Relaxed structures from a DFT study of interstitial H in amorphous InGaZnO4 of low density (5.53 g/cm³)

They can include metastable forms and reference structures, such as a clean host or a free molecule. Learned potentials proposed many of the starting structures, and made any amorphous part.

A periodic cell (Ga24HIn24O96Zn24, charge -1), relaxed in r2SCAN:
169
Lattice="13.1141 0 0 0 13.1141 0 0 0 13.1141" pbc="T T T"
Ga 7.143 3.373 0.044
Zn 6.592 7.384 0.027
O 11.665 6.044 0.188
O 5.367 2.959 0.314
O 11.994 0.538 0.513
O 11.799 10.306 0.503
O 7.766 1.645 0.627
In 9.563 6.041 0.569
Zn 0.587 10.118 0.603
O 2.168 2.296 0.742
O 3.514 5.323 0.659
Zn 1.864 4.196 0.863
O 5.989 12.137 0.903
O 3.744 8.298 1.035
O 6.556 9.212 0.977
Ga 4.784 9.9 1.043
O 7.968 4.594 1.093
In 7.705 11.011 1.093
O 2.231 12.284 1.314
O 6.09 6.521 1.74
Ga 4.276 6.685 1.667
O 9.771 0.507 1.936
Ga 2.56 0.899 1.856
H 10.449 4.96 1.894
In 10.74 9.145 1.872
O 4.399 1.03 2.137
Zn 4.63 3.059 2.111
Zn 12.166 5.757 2.125
O 9.327 7.562 2.129
O 9.381 10.637 2.167
Ga 11.587 0.72 2.306
Ga 8.326 1.54 2.409
O 12.263 7.699 2.441
O 1.23 9.746 2.396
O 0.796 4.662 2.466
O 4.243 10.722 2.635
Ga 2.428 11.091 2.734
O 11.734 2.482 2.89
Ga 7.538 4.526 2.929
In 7.338 7.764 2.96
In 5.416 12.551 3.01
O 1.542 1.267 3.294
O 8.826 3.103 3.275
O 3.363 6.516 3.287
O 6.954 11.172 3.284
Zn 0.465 2.811 3.373
O 5.981 3.715 3.354
O 7.093 0.788 3.529
O 3.269 3.653 3.532
Ga 0.072 8.868 3.525
Ga 2.201 5.126 3.617
O 12.289 12.822 3.622
Ga 10.539 3.495 3.842
Zn 9.921 6.63 3.799
O 8.052 5.958 3.908
O 5.523 8.242 3.929
O 11.643 9.867 3.893
Zn 8.777 10.913 3.985
O 11.276 5.194 4.091
O 2.067 11.651 4.419
O 8.042 9.102 4.527
Ga 4.444 7.039 4.694
Ga 11.534 11.519 4.669
In 6.056 10.034 4.789
In 0.897 0.188 4.981
In 4.729 3.607 5.074
O 0.463 8.236 5.2
O 9.835 11.893 5.237
Ga 6.748 1.122 5.278
O 1.656 5.505 5.327
O 4.979 11.8 5.312
O 4.926 1.544 5.367
O 0.315 2.199 5.424
O 10.295 7.339 5.574
O 10.445 3.243 5.709
O 5.12 5.621 5.672
O 3.409 8.025 5.828
Ga 1.748 7.245 6.046
Zn 3.107 11.594 5.977
O 7.162 2.715 6.148
O 12.732 11.883 6.053
Zn 1.326 3.741 6.244
Zn 11.908 8.232 6.239
Zn 8.806 8.449 6.152
In 11.049 5.336 6.292
O 7.322 12.955 6.507
Zn 3.585 1.276 6.764
O 3.131 3.239 6.761
O 2.118 0.089 6.892
In 11.989 2.167 6.942
O 6.044 9.698 6.882
O 12.709 4.155 7.135
In 8.897 2.965 7.215
In 9.201 12.354 7.234
Zn 4.357 8.832 7.316
O 8.898 10.056 7.407
In 5.7 11.881 7.444
In 5.973 5.99 7.511
O 7.687 7.338 7.474
O 10.141 1.336 7.608
O 11.936 6.715 7.597
O 3.592 10.607 7.585
O 9.441 4.916 7.682
O 11.904 9.432 7.735
Ga 12.572 11.162 7.714
Zn 6.115 2.118 7.751
O 1.564 7.172 7.834
O 4.966 0.655 8.166
O 5.431 3.995 8.205
Zn 0.313 5.66 8.207
O 10.969 11.848 8.389
O 12.66 1.127 8.632
O 4.716 7.341 8.611
In 7.31 9.392 8.597
Ga 8.734 6.276 8.661
Zn 10.319 9.98 8.802
In 3.43 3.738 8.854
O 7.579 2.645 8.962
O 0.816 11.322 8.952
Ga 2.65 10.785 9.121
In 1.442 0.415 9.165
O 1.655 4.682 9.198
Zn 2.785 7.426 9.23
Zn 11.778 7.731 9.223
O 6.441 11.17 9.265
O 7.088 5.683 9.429
O 8.693 13.046 9.368
In 10.824 0.488 9.619
O 2.948 1.926 9.729
O 9.812 7.288 9.702
Ga 6.447 4.014 9.965
O 3.064 12.286 10.016
O 2.475 9.23 10.095
Zn 4.62 0.388 10.163
Zn 5.85 7.105 10.288
Ga 7.981 1.513 10.424
O 7.17 8.431 10.397
O 9.193 10.021 10.368
O 12.836 6.401 10.473
O 12.012 9.192 10.583
Zn 7.815 11.745 10.568
O 4.649 4.348 10.656
Ga 1.186 5.403 10.825
Zn 0.641 9.957 10.8
O 6.485 0.551 11.069
O 2.662 6.588 11.053
Ga 8.876 8.103 11.144
O 0.768 0.914 11.203
O 9.71 1.585 11.178
O 11.366 12.408 11.349
O 7.398 3.289 11.363
In 2.376 2.093 11.791
In 10.61 10.48 11.888
O 1.849 4.182 12.002
Ga 3.923 5.421 11.963
O 5.018 6.994 11.99
O 3.837 0.571 12.118
In 3.049 8.465 12.15
In 12.227 7.634 12.154
O 0.965 11.379 12.172
Ga 12.953 12.862 12.248
O 8.181 6.734 12.286
Zn 2.904 11.966 12.364
O 10.173 8.449 12.512
O 0.965 8.603 12.49
O 8.77 11.755 12.472
O 3.941 10.343 12.56
In 9.879 0.432 12.898
In 5.673 0.846 13.091

A periodic cell (Ga24HIn24O96Zn24, charge -1), relaxed in HSE06:
169
Lattice="13.1141 0 0 0 13.1141 0 0 0 13.1141" pbc="T T T"
Zn 6.606 7.438 0.018
Ga 7.216 3.359 0.051
O 11.636 6.048 0.155
O 5.46 2.902 0.37
O 11.961 0.543 0.503
O 11.763 10.325 0.525
O 7.887 1.655 0.608
O 3.544 5.3 0.616
In 9.557 6.073 0.573
Zn 0.546 10.109 0.608
O 2.233 2.3 0.744
Zn 1.869 4.191 0.842
O 6.515 9.268 0.908
O 6.053 12.24 0.919
O 3.716 8.255 1.012
Ga 4.738 9.85 1.041
O 7.992 4.604 1.106
In 7.688 11.016 1.073
O 2.216 12.307 1.321
Ga 4.288 6.657 1.645
O 6.103 6.572 1.727
Ga 2.549 0.911 1.883
H 10.451 5.027 1.939
In 10.724 9.152 1.883
O 9.779 0.461 1.967
Zn 12.179 5.768 2.087
O 9.315 7.57 2.14
O 4.361 1.018 2.233
Zn 4.673 3.001 2.151
O 9.332 10.601 2.16
Ga 11.586 0.714 2.305
Ga 8.355 1.517 2.417
O 12.244 7.706 2.438
O 1.223 9.755 2.397
O 0.81 4.669 2.455
O 4.23 10.734 2.598
Ga 2.417 11.104 2.727
O 11.713 2.477 2.892
Ga 7.567 4.5 2.942
In 7.349 7.725 3.013
In 5.43 12.55 2.982
O 1.491 1.275 3.287
O 8.843 3.086 3.28
O 3.392 6.485 3.269
O 6.929 11.167 3.292
Zn 0.433 2.824 3.377
O 5.989 3.742 3.379
O 7.094 0.8 3.527
Ga 0.061 8.873 3.516
O 3.272 3.647 3.554
Ga 2.209 5.119 3.612
O 12.283 12.828 3.629
Zn 9.947 6.606 3.796
Ga 10.543 3.479 3.881
O 8.07 5.936 3.915
O 5.529 8.239 3.939
O 11.64 9.879 3.874
Zn 8.762 10.907 3.978
O 11.279 5.169 4.135
O 2.074 11.678 4.406
O 8.023 9.1 4.536
Ga 4.444 7.031 4.685
Ga 11.532 11.522 4.666
In 6.046 10.033 4.79
In 0.889 0.192 4.979
In 4.718 3.623 5.081
O 0.457 8.23 5.182
O 9.833 11.878 5.237
Ga 6.777 1.133 5.279
O 1.658 5.505 5.314
O 4.976 11.79 5.335
O 4.97 1.592 5.432
O 0.305 2.194 5.444
O 10.296 7.331 5.575
O 10.462 3.23 5.741
O 5.119 5.624 5.681
O 3.4 8.01 5.806
Ga 1.74 7.244 6.033
Zn 3.097 11.6 5.98
O 12.736 11.868 6.045
Zn 8.804 8.433 6.148
O 7.23 2.697 6.161
Zn 1.328 3.742 6.246
Zn 11.911 8.223 6.237
In 11.058 5.326 6.309
O 7.334 12.944 6.494
Zn 3.584 1.284 6.78
O 3.129 3.245 6.78
O 2.117 0.097 6.876
O 6.025 9.689 6.872
In 12.006 2.173 6.973
In 8.925 2.965 7.249
O 12.722 4.15 7.165
In 9.207 12.361 7.222
Zn 4.333 8.827 7.299
O 8.891 10.048 7.408
In 5.708 11.892 7.428
In 5.957 5.985 7.52
O 7.669 7.313 7.462
O 10.162 1.343 7.628
O 11.948 6.708 7.581
O 3.559 10.585 7.583
Zn 6.125 2.13 7.731
O 9.457 4.914 7.699
O 11.891 9.43 7.732
Ga 12.564 11.153 7.705
O 1.564 7.19 7.818
O 4.979 0.656 8.164
O 5.427 3.998 8.218
Zn 0.326 5.669 8.22
O 10.964 11.853 8.366
O 4.702 7.334 8.603
In 7.293 9.393 8.558
O 12.664 1.121 8.651
Ga 8.726 6.275 8.654
Zn 10.308 9.994 8.801
In 3.437 3.723 8.866
O 0.802 11.315 8.946
O 7.579 2.652 8.968
Ga 2.63 10.773 9.116
In 1.431 0.405 9.18
O 1.723 4.747 9.202
Zn 2.765 7.405 9.242
Zn 11.778 7.731 9.204
O 6.45 11.17 9.232
O 7.086 5.68 9.424
O 8.7 13.047 9.351
In 10.826 0.474 9.619
O 2.921 1.931 9.737
O 9.808 7.296 9.68
Ga 6.458 4.015 9.972
O 3.043 12.284 9.988
Zn 4.6 0.381 10.146
O 2.451 9.224 10.102
Zn 5.867 7.135 10.261
Ga 7.994 1.508 10.407
O 7.199 8.441 10.35
O 9.204 10.038 10.385
O 12.852 6.398 10.456
Zn 7.848 11.72 10.534
O 12.001 9.189 10.577
O 4.66 4.337 10.674
Ga 1.186 5.387 10.841
Zn 0.615 9.976 10.799
O 6.49 0.568 11.044
O 2.661 6.579 11.092
Ga 8.892 8.114 11.125
O 0.772 0.893 11.216
O 9.715 1.564 11.167
O 11.369 12.391 11.329
O 7.412 3.294 11.366
In 2.352 2.082 11.798
Ga 3.989 5.472 11.944
In 10.604 10.489 11.905
O 1.707 4.123 12.01
O 5.047 7.027 11.966
O 3.841 0.571 12.105
In 12.206 7.623 12.119
In 2.991 8.476 12.15
O 0.941 11.38 12.189
Ga 12.927 12.86 12.248
O 8.192 6.767 12.286
Zn 2.882 11.98 12.408
O 10.183 8.455 12.495
O 0.923 8.594 12.497
O 8.777 11.766 12.481
O 3.889 10.334 12.58
In 9.842 0.456 12.917
In 5.7 0.858 13.024

A periodic cell (Ga24HIn24O96Zn24, charge -1), relaxed in r2SCAN:
169
Lattice="13.1141 0 0 0 13.1141 0 0 0 13.1141" pbc="T T T"
In 5.613 0.889 0.007
Ga 7.176 3.429 0.081
O 5.384 3.039 0.332
O 11.46 6.055 0.395
In 9.404 6.295 0.393
O 11.811 9.863 0.383
O 11.953 0.453 0.515
O 3.487 5.374 0.647
Zn 0.613 10.145 0.577
O 7.713 1.677 0.669
O 2.07 2.269 0.703
Zn 1.904 4.173 0.868
O 5.987 12.156 0.905
O 3.747 8.35 1.029
O 6.53 9.233 0.967
Ga 4.766 9.966 1.025
O 8.127 4.648 1.092
In 7.694 11.001 1.102
O 2.216 12.301 1.301
O 6.075 6.535 1.698
Ga 4.255 6.727 1.65
Ga 2.557 0.918 1.832
O 9.747 0.471 1.983
In 10.766 9.121 2.039
O 4.407 1.05 2.097
Zn 4.668 3.082 2.122
O 9.322 7.544 2.139
O 9.441 10.658 2.12
Zn 12.293 5.811 2.163
Ga 11.583 0.689 2.31
Ga 8.303 1.527 2.422
O 1.237 9.774 2.367
O 0.838 4.646 2.463
O 12.364 7.736 2.457
O 4.243 10.764 2.626
Ga 2.428 11.119 2.721
O 11.736 2.446 2.865
Ga 7.596 4.527 2.928
In 7.317 7.765 2.936
In 5.427 12.567 3.021
O 8.842 3.092 3.229
O 6.997 11.166 3.245
O 1.605 1.294 3.312
O 6.042 3.717 3.344
O 3.362 6.556 3.278
Zn 0.446 2.788 3.419
O 3.331 3.681 3.512
O 7.095 0.769 3.55
Ga 2.238 5.131 3.596
O 11.158 5.165 3.614
Ga 0.146 8.902 3.559
O 12.347 12.777 3.576
Ga 10.548 3.446 3.844
Zn 9.863 6.575 3.84
O 7.999 5.98 3.923
O 5.538 8.286 3.911
O 11.684 9.867 3.924
Zn 8.816 10.936 3.951
O 2.019 11.596 4.409
O 8.116 9.089 4.494
Ga 4.46 7.079 4.671
Ga 11.58 11.536 4.683
In 6.128 10.056 4.782
In 0.925 0.205 4.981
In 4.772 3.64 5.063
O 0.485 8.234 5.229
O 5.021 11.823 5.248
O 9.87 11.897 5.203
Ga 6.805 1.118 5.307
O 1.66 5.505 5.293
O 4.994 1.595 5.358
O 0.287 2.193 5.436
O 5.129 5.652 5.635
O 10.366 7.23 5.603
O 10.37 3.467 5.662
O 3.424 8.059 5.806
Zn 3.159 11.578 5.903
Ga 1.792 7.233 6.023
Zn 1.329 3.708 6.149
Zn 8.863 8.421 6.132
O 12.746 11.914 6.075
O 7.29 2.666 6.193
Zn 11.964 8.176 6.323
In 11.02 5.298 6.442
O 7.366 12.887 6.468
O 2.252 0.056 6.745
Zn 3.637 1.327 6.731
O 3.138 3.279 6.748
O 6.051 9.719 6.845
O 12.734 4.136 7.11
In 9.276 12.372 7.197
In 9.044 2.885 7.257
Zn 4.36 8.867 7.31
O 7.697 7.318 7.414
O 8.954 10.042 7.37
In 5.699 11.923 7.431
O 10.329 1.267 7.5
In 12.409 2.028 7.461
In 5.955 6.009 7.485
O 3.62 10.641 7.574
O 11.953 6.697 7.719
O 11.893 9.462 7.71
Ga 12.572 11.168 7.722
Zn 6.165 2.165 7.755
O 9.451 4.855 7.816
O 1.616 7.094 7.807
O 4.998 0.702 8.137
Zn 0.377 5.608 8.137
O 5.423 4.019 8.181
In 7.328 9.431 8.525
O 11 11.899 8.461
Ga 8.684 6.252 8.648
O 4.689 7.357 8.565
In 3.404 3.792 8.845
Zn 10.355 9.96 8.807
In 1.452 0.512 8.96
O 7.592 2.684 9
O 0.803 11.283 8.964
Ga 2.648 10.838 9.101
Zn 2.776 7.479 9.224
O 6.428 11.182 9.231
O 1.554 4.611 9.266
O 8.599 13.095 9.322
O 7.035 5.731 9.418
Zn 11.717 7.576 9.415
O 11.739 2.27 9.574
In 10.605 0.506 9.736
O 9.728 7.301 9.673
O 3.02 1.973 9.751
O 3.009 12.384 9.94
Ga 6.422 4.062 9.959
Zn 4.563 0.47 10.147
O 2.483 9.272 10.075
H 12.48 2.183 10.199
Zn 5.784 7.126 10.26
O 7.057 8.502 10.315
O 9.15 10.028 10.322
Ga 7.856 1.572 10.5
Zn 7.776 11.755 10.533
O 4.628 4.445 10.614
O 11.953 9.169 10.617
O 12.705 6.394 10.756
Zn 0.599 9.953 10.753
Ga 1.106 5.428 10.857
O 2.581 6.61 11.005
Ga 8.732 8.123 11.048
O 6.385 0.582 11.089
O 0.63 1.012 11.093
O 9.503 1.512 11.339
O 7.339 3.349 11.389
O 11.28 12.362 11.385
In 2.309 2.094 11.752
Ga 3.826 5.445 11.933
O 4.893 7.075 11.942
In 10.538 10.407 11.884
O 1.886 4.218 12.002
O 3.769 0.594 12.147
O 7.933 6.738 12.14
In 3.059 8.494 12.121
O 0.906 11.415 12.154
Ga 12.9 12.9 12.169
In 12.178 7.729 12.38
O 9.995 8.317 12.441
Zn 2.859 11.993 12.378
O 0.992 8.624 12.473
O 3.922 10.39 12.54
O 8.731 11.681 12.465
In 9.819 0.351 12.972
Zn 6.446 7.471 13.098

A periodic cell (Ga24HIn24O96Zn24, charge -1), relaxed in HSE06:
169
Lattice="13.1141 0 0 0 13.1141 0 0 0 13.1141" pbc="T T T"
Ga 7.233 3.409 0.086
O 5.458 2.987 0.378
O 11.447 6.078 0.359
In 9.401 6.307 0.399
O 11.79 9.881 0.392
O 11.914 0.458 0.505
O 3.518 5.345 0.617
Zn 0.589 10.137 0.585
O 7.812 1.679 0.654
O 2.104 2.263 0.705
Zn 1.907 4.164 0.853
O 6.495 9.273 0.921
O 6.057 12.248 0.925
O 3.716 8.302 1.019
Ga 4.724 9.902 1.041
O 8.137 4.657 1.099
In 7.681 11 1.09
O 2.198 12.315 1.325
Ga 4.265 6.692 1.636
O 6.086 6.574 1.689
Ga 2.549 0.926 1.859
O 9.745 0.43 2.008
In 10.755 9.117 2.028
O 4.385 1.032 2.144
Zn 12.301 5.817 2.117
O 9.312 7.544 2.14
O 9.402 10.615 2.115
Zn 4.704 3.029 2.16
Ga 11.573 0.677 2.309
Ga 8.317 1.503 2.428
O 12.35 7.742 2.446
O 1.235 9.776 2.375
O 0.852 4.649 2.451
O 4.235 10.774 2.6
Ga 2.419 11.124 2.729
O 11.714 2.426 2.883
Ga 7.61 4.511 2.935
In 7.328 7.734 2.972
In 5.444 12.56 2.998
O 8.836 3.073 3.231
O 1.577 1.302 3.32
O 3.389 6.519 3.268
O 6.984 11.155 3.251
Zn 0.415 2.786 3.427
O 6.038 3.75 3.366
O 3.332 3.672 3.531
O 11.13 5.153 3.506
Ga 0.132 8.901 3.549
O 7.086 0.777 3.55
Ga 2.24 5.118 3.594
O 12.346 12.776 3.574
Ga 10.536 3.461 3.835
Zn 9.88 6.56 3.847
O 8.012 5.964 3.925
O 5.546 8.282 3.915
O 11.679 9.873 3.905
Zn 8.813 10.918 3.946
O 2.024 11.616 4.407
O 8.104 9.075 4.503
Ga 4.465 7.072 4.661
Ga 11.584 11.536 4.677
In 6.126 10.053 4.78
In 0.92 0.212 4.986
In 4.758 3.661 5.069
O 0.477 8.221 5.21
O 9.873 11.88 5.202
Ga 6.823 1.126 5.308
O 1.655 5.5 5.284
O 5.032 11.818 5.259
O 5.031 1.644 5.404
O 0.277 2.191 5.456
O 10.342 3.546 5.648
O 5.126 5.659 5.648
O 10.374 7.202 5.619
O 3.417 8.048 5.78
Zn 3.162 11.591 5.904
Ga 1.789 7.23 6.005
Zn 8.858 8.393 6.134
O 12.748 11.907 6.066
O 7.343 2.647 6.206
Zn 1.325 3.701 6.159
Zn 11.973 8.172 6.329
In 11.016 5.3 6.514
O 7.381 12.884 6.458
O 2.257 0.072 6.724
Zn 3.643 1.338 6.739
O 3.136 3.288 6.768
O 6.039 9.71 6.832
O 12.732 4.122 7.146
In 9.291 12.4 7.176
In 9.07 2.898 7.265
Zn 4.341 8.866 7.286
O 7.683 7.28 7.408
O 8.943 10.021 7.366
In 5.713 11.934 7.415
O 10.354 1.295 7.487
In 12.44 2.018 7.505
In 5.936 6.008 7.5
O 3.6 10.628 7.569
Zn 6.178 2.179 7.745
O 11.976 6.7 7.725
O 11.879 9.471 7.7
Ga 12.563 11.17 7.714
O 1.626 7.108 7.788
O 9.467 4.844 7.879
O 5.014 0.703 8.127
Zn 0.403 5.612 8.135
O 5.418 4.027 8.192
O 10.989 11.915 8.434
In 7.314 9.431 8.492
O 4.678 7.362 8.558
Ga 8.664 6.249 8.664
Zn 10.34 9.977 8.792
In 3.412 3.78 8.858
In 1.449 0.519 8.957
O 7.588 2.697 9.007
O 0.788 11.271 8.958
Ga 2.631 10.837 9.088
Zn 2.761 7.478 9.232
O 6.445 11.184 9.198
O 1.603 4.656 9.268
O 8.608 13.107 9.302
O 7.021 5.734 9.428
Zn 11.712 7.566 9.423
O 11.745 2.238 9.61
In 10.602 0.496 9.743
O 9.722 7.311 9.66
O 3.01 1.981 9.765
O 2.991 12.401 9.884
Ga 6.428 4.064 9.969
Zn 4.547 0.471 10.132
O 2.476 9.279 10.08
H 12.483 2.125 10.232
Zn 5.789 7.162 10.245
O 7.086 8.511 10.279
O 9.163 10.048 10.332
Ga 7.856 1.579 10.491
Zn 7.82 11.731 10.492
O 4.634 4.437 10.627
O 11.951 9.17 10.62
O 12.718 6.394 10.751
Zn 0.585 9.98 10.755
Ga 1.107 5.416 10.868
O 2.578 6.609 11.028
Ga 8.748 8.139 11.039
O 6.371 0.616 11.071
O 0.624 1.01 11.107
O 9.494 1.49 11.332
O 7.352 3.359 11.394
O 11.286 12.351 11.363
In 2.293 2.08 11.76
Ga 3.86 5.48 11.917
O 4.898 7.105 11.925
In 10.541 10.421 11.893
O 1.823 4.184 12.004
O 3.763 0.581 12.143
O 7.949 6.773 12.148
In 3.025 8.498 12.12
O 0.891 11.428 12.173
Ga 12.878 12.905 12.17
In 12.167 7.736 12.354
O 10.003 8.335 12.43
O 0.971 8.623 12.478
O 8.746 11.687 12.479
Zn 2.844 11.996 12.452
O 3.885 10.375 12.574
In 9.778 0.374 12.991
In 5.617 0.897 13.081
Zn 6.452 7.502 13.089
